Relaxed crystal structures

ScTi4C5 (I4/m), relaxed in PBE:
{"group": "I4/m", "cell": {"a": 6.947, "c": 4.395}, "sites": [["Sc", "2a", 0, 0, 0], ["Ti", "8h", 0.1996, 0.3994, 0], ["C", "2b", 0, 0, 0.5], ["C", "8h", 0.3083, 0.1032, 0]]}

LaBC7 (Ama2), relaxed in PBE:
{"group": "Ama2", "cell": {"a": 9.36, "b": 5.101, "c": 8.811}, "sites": [["La", "4b", 0.25, 0.261, 0], ["B", "4a", 0, 0, 0.0901], ["C", "4a", 0, 0, 0.9189], ["C", "4a", 0, 0, 0.4216], ["C", "4a", 0, 0, 0.5912], ["C", "8c", -0.005, 0.2557, 0.1746], ["C", "8c", -0.0059, 0.2476, 0.8378]]}

LaBC8 (C2/m), relaxed in PBE:
{"group": "C2/m", "cell": {"a": 7.61, "b": 13.185, "c": 5.417, "beta": 119.54}, "sites": [["La", "4h", 0, 0.332, 0.5], ["B", "4g", 0, 0.2771, 0], ["C", "4g", 0, 0.3925, 0], ["C", "4g", 0, 0.0549, 0], ["C", "8j", 0.329, 0.0541, -0.0093], ["C", "8j", 0.3306, 0.2796, 0.0012], ["C", "8j", 0.3355, 0.3904, 0.0102]]}

Ti5B2C4 (R-3m), relaxed in PBE:
{"group": "R-3m", "cell": {"a": 3.071, "c": 41.454}, "sites": [["Ti", "3a", 0, 0, 0], ["Ti", "6c", "1/3", "2/3", 0.0588], ["Ti", "6c", "2/3", "1/3", 0.1178], ["C", "6c", "2/3", "1/3", 0.0302], ["C", "6c", 0, 0, 0.0911], ["B", "6c", 0, 0, 0.1618]]}

Ti5B2C4 (R-3m), relaxed in PBE:
{"group": "R-3m", "cell": {"a": 3.062, "c": 39.614}, "sites": [["Ti", "3a", 0, 0, 0], ["Ti", "6c", "2/3", "1/3", 0.0624], ["Ti", "6c", "1/3", "2/3", 0.1243], ["C", "6c", "1/3", "2/3", 0.0315], ["C", "6c", 0, 0, 0.0947], ["B", "6c", 0, 0, 0.1677]]}

CeBC8 (C2/m), relaxed in PBE:
{"group": "C2/m", "cell": {"a": 7.608, "b": 13.182, "c": 5.298, "beta": 121.41}, "sites": [["Ce", "4h", 0, 0.3328, 0.5], ["B", "4g", 0, 0.2771, 0], ["C", "4g", 0, 0.3925, 0], ["C", "4g", 0, 0.0548, 0], ["C", "8j", 0.3272, 0.054, -0.0143], ["C", "8j", 0.3313, 0.2796, 0.0033], ["C", "8j", 0.3371, 0.3905, 0.0149]]}
